Relaxed structures: P63mc GaN(10-10) on Pnnm FeP2(010)

3 cells of GaN(10-10) on 4 of FeP2(010), with [0001] along [001]; the film is strained by +4.6% and +3.0% in the plane and −2.0% along its normal. The learned potential PET-MAD placed the film on the substrate, for up to three pairs of terminations. DFT then relaxed up to 6 Å on each side of the interface, with the rest of the substrate held and the rest of the film rigid, and the same atoms of each slab alone.

The interface (32 Fe, 42 Ga, 42 N and 64 P atoms), relaxed in r2SCAN+rVV10:
180
Lattice="5.4215 0 0 0 9.8365 0 0 0 53.76" pbc="T T F"
P 0.001 4.105 6.965
P 2.712 4.105 6.965
P 0.001 9.023 6.965
P 2.712 9.023 6.965
Fe 1.354 2.541 7.8
Fe 4.065 2.541 7.8
Fe 1.354 7.459 7.8
Fe 4.065 7.459 7.8
P 0.001 0.899 8.412
P 2.711 0.899 8.412
P 0.001 5.817 8.412
P 2.711 5.817 8.412
P 1.355 3.309 9.783
P 4.066 3.309 9.783
P 1.355 8.227 9.783
P 4.066 8.227 9.783
Fe 0.001 0.005 10.498
Fe 2.711 0.005 10.498
Fe 0.001 4.923 10.498
Fe 2.711 4.923 10.498
P 1.356 1.607 11.227
P 4.067 1.607 11.227
P 1.356 6.525 11.227
P 4.067 6.525 11.227
P 0 4.078 12.554
P 2.711 4.078 12.554
P 0 8.996 12.554
P 2.711 8.996 12.554
Fe 1.355 2.459 13.288
Fe 4.066 2.459 13.288
Fe 1.355 7.377 13.288
Fe 4.066 7.377 13.288
P 0 0.84 14.023
P 2.711 0.84 14.023
P 0 5.758 14.023
P 2.711 5.758 14.023
P 1.355 3.299 15.364
P 4.066 3.299 15.364
P 1.355 8.217 15.364
P 4.066 8.217 15.364
Fe 0 0 16.099
Fe 2.711 0 16.099
Fe 0 4.918 16.099
Fe 2.711 4.918 16.099
P 1.355 1.619 16.833
P 4.066 1.619 16.833
P 1.355 6.537 16.833
P 4.066 6.537 16.833
P 0 4.078 18.175
P 2.711 4.078 18.175
P 0 8.996 18.175
P 2.711 8.996 18.175
Fe 1.355 2.459 18.909
Fe 4.066 2.459 18.909
Fe 1.355 7.377 18.909
Fe 4.066 7.377 18.909
P 0 0.84 19.644
P 2.711 0.84 19.644
P 0 5.758 19.644
P 2.711 5.758 19.644
P 1.355 3.299 20.985
P 4.066 3.299 20.985
P 1.355 8.217 20.985
P 4.066 8.217 20.985
Fe 0 0 21.72
Fe 2.711 0 21.72
Fe 0 4.918 21.72
Fe 2.711 4.918 21.72
P 1.355 1.619 22.454
P 4.066 1.619 22.454
P 1.355 6.537 22.454
P 4.066 6.537 22.454
P 0.013 4.079 23.802
P 2.736 4.081 23.828
P 0.012 8.968 23.762
P 2.73 8.967 23.762
Fe 1.38 2.483 24.537
Fe 1.376 7.36 24.494
Fe 4.084 7.352 24.529
Fe 4.088 2.456 24.582
P 2.73 0.848 25.196
P 0.024 0.853 25.198
P 0.032 5.745 25.282
P 2.751 5.761 25.31
P 1.375 8.239 26.47
P 4.098 8.223 26.556
P 1.401 3.385 26.666
P 4.129 3.35 26.809
Fe 0.012 0.017 27.149
Fe 2.724 9.818 27.144
Fe 0.088 5.007 27.392
Fe 2.814 5.027 27.438
P 1.401 1.525 27.885
P 1.383 6.668 27.94
P 4.021 1.395 28.094
P 4.111 6.671 28.111
N 4.122 7.454 29.721
N 4.094 1.222 29.841
Ga 0.461 4.429 29.791
N 3.923 4.372 30.002
Ga 0.747 7.599 29.97
Ga 0.717 1.204 30.051
Ga 3.381 9.267 30.588
N 1.374 9.301 30.731
Ga 3.264 2.839 30.818
Ga 3.277 5.914 30.84
N 1.286 2.837 30.855
N 1.309 5.995 30.886
N 4.044 9.283 32.471
N 4.012 2.727 32.644
Ga 0.594 2.78 32.645
Ga 0.65 9.293 32.595
Ga 0.602 6.011 32.652
N 4.022 6.035 32.654
N 1.312 1.097 33.459
Ga 3.334 1.088 33.458
N 1.314 4.388 33.511
Ga 3.321 4.381 33.498
N 1.32 7.677 33.478
Ga 3.334 7.67 33.467
Ga 0.619 1.103 35.299
N 4.022 1.105 35.314
Ga 0.619 4.382 35.299
N 4.022 4.384 35.314
Ga 0.619 7.661 35.299
N 4.022 7.662 35.314
N 1.311 2.744 36.168
Ga 3.329 2.743 36.183
N 1.311 6.022 36.168
Ga 3.329 6.022 36.183
N 1.311 9.301 36.168
Ga 3.329 9.301 36.183
Ga 0.619 2.743 38
N 4.022 2.744 38.015
Ga 0.619 6.021 38
N 4.022 6.023 38.015
Ga 0.619 9.3 38
N 4.022 9.302 38.015
N 1.311 1.104 38.868
Ga 3.329 1.104 38.884
N 1.311 4.383 38.868
Ga 3.329 4.383 38.884
N 1.311 7.662 38.868
Ga 3.329 7.662 38.884
Ga 0.619 1.103 40.7
N 4.022 1.105 40.715
Ga 0.619 4.382 40.7
N 4.022 4.384 40.715
Ga 0.619 7.661 40.7
N 4.022 7.662 40.715
N 1.311 2.744 41.569
Ga 3.329 2.743 41.584
N 1.311 6.022 41.569
Ga 3.329 6.022 41.584
N 1.311 9.301 41.569
Ga 3.329 9.301 41.584
Ga 0.64 2.742 43.412
N 4.031 2.743 43.425
Ga 0.64 6.021 43.412
N 4.031 6.022 43.425
Ga 0.64 9.3 43.412
N 4.031 9.3 43.425
Ga 3.312 1.104 44.231
Ga 3.312 4.383 44.231
Ga 3.312 7.662 44.231
N 1.313 1.103 44.254
N 1.313 4.382 44.254
N 1.313 7.661 44.254
N 4.059 1.104 46.149
N 4.059 4.383 46.149
N 4.059 7.662 46.149
Ga 0.662 1.103 46.18
Ga 0.662 4.382 46.18
Ga 0.662 7.66 46.18
Ga 3.179 2.744 46.676
Ga 3.179 6.023 46.676
Ga 3.179 9.302 46.676
N 1.361 2.742 46.877
N 1.361 6.02 46.877
N 1.361 9.299 46.877

The strained slab of P63mc GaN(10-10) alone (42 Ga and 42 N atoms), relaxed in r2SCAN+rVV10:
84
Lattice="5.4215 0 0 0 9.8365 0 0 0 30.24" pbc="T T F"
N 4.235 1.155 6.698
N 4.235 4.434 6.698
N 4.236 7.713 6.698
Ga 0.632 1.155 6.882
Ga 0.632 4.434 6.882
Ga 0.632 7.713 6.882
N 1.513 2.794 7.415
Ga 3.536 2.794 7.379
N 1.513 6.073 7.415
Ga 3.536 6.073 7.379
N 1.513 9.352 7.415
Ga 3.536 9.352 7.379
Ga 0.765 2.794 9.324
N 4.188 2.794 9.311
Ga 0.765 6.073 9.324
N 4.188 6.073 9.311
Ga 0.765 9.352 9.324
N 4.188 9.352 9.311
N 1.484 1.155 10.139
Ga 3.516 1.155 10.147
N 1.484 4.434 10.139
Ga 3.516 4.434 10.147
N 1.484 7.712 10.139
Ga 3.516 7.713 10.147
Ga 0.783 1.154 11.978
N 4.187 1.156 11.992
Ga 0.783 4.433 11.978
N 4.187 4.435 11.992
Ga 0.783 7.712 11.978
N 4.187 7.713 11.992
N 1.476 2.795 12.846
N 1.476 6.073 12.846
N 1.476 9.352 12.846
Ga 3.494 2.794 12.861
Ga 3.494 6.073 12.861
Ga 3.494 9.352 12.861
Ga 0.783 2.793 14.678
N 4.187 2.795 14.693
Ga 0.783 6.072 14.678
N 4.187 6.074 14.693
Ga 0.783 9.351 14.678
N 4.187 9.353 14.693
N 1.476 1.155 15.547
N 1.476 4.434 15.547
N 1.476 7.713 15.547
Ga 3.494 1.155 15.562
Ga 3.494 4.434 15.562
Ga 3.494 7.713 15.562
Ga 0.783 1.154 17.379
N 4.187 1.156 17.394
Ga 0.783 4.433 17.379
N 4.187 4.435 17.394
Ga 0.783 7.712 17.379
N 4.187 7.713 17.394
N 1.476 2.795 18.248
N 1.476 6.073 18.248
N 1.476 9.352 18.248
Ga 3.494 2.794 18.263
Ga 3.494 6.073 18.263
Ga 3.494 9.352 18.263
Ga 0.805 2.793 20.091
N 4.196 2.794 20.103
Ga 0.805 6.072 20.091
N 4.196 6.073 20.103
Ga 0.805 9.351 20.091
N 4.196 9.351 20.103
N 1.478 1.154 20.933
Ga 3.476 1.155 20.91
N 1.478 4.433 20.933
Ga 3.476 4.434 20.91
N 1.478 7.712 20.933
Ga 3.476 7.713 20.91
N 4.224 1.155 22.827
N 4.224 4.434 22.827
N 4.224 7.713 22.827
Ga 0.827 1.154 22.859
Ga 0.827 4.433 22.859
Ga 0.827 7.711 22.859
Ga 3.344 2.795 23.354
Ga 3.344 6.074 23.354
Ga 3.344 9.352 23.354
N 1.526 2.792 23.556
N 1.526 6.071 23.556
N 1.526 9.35 23.556
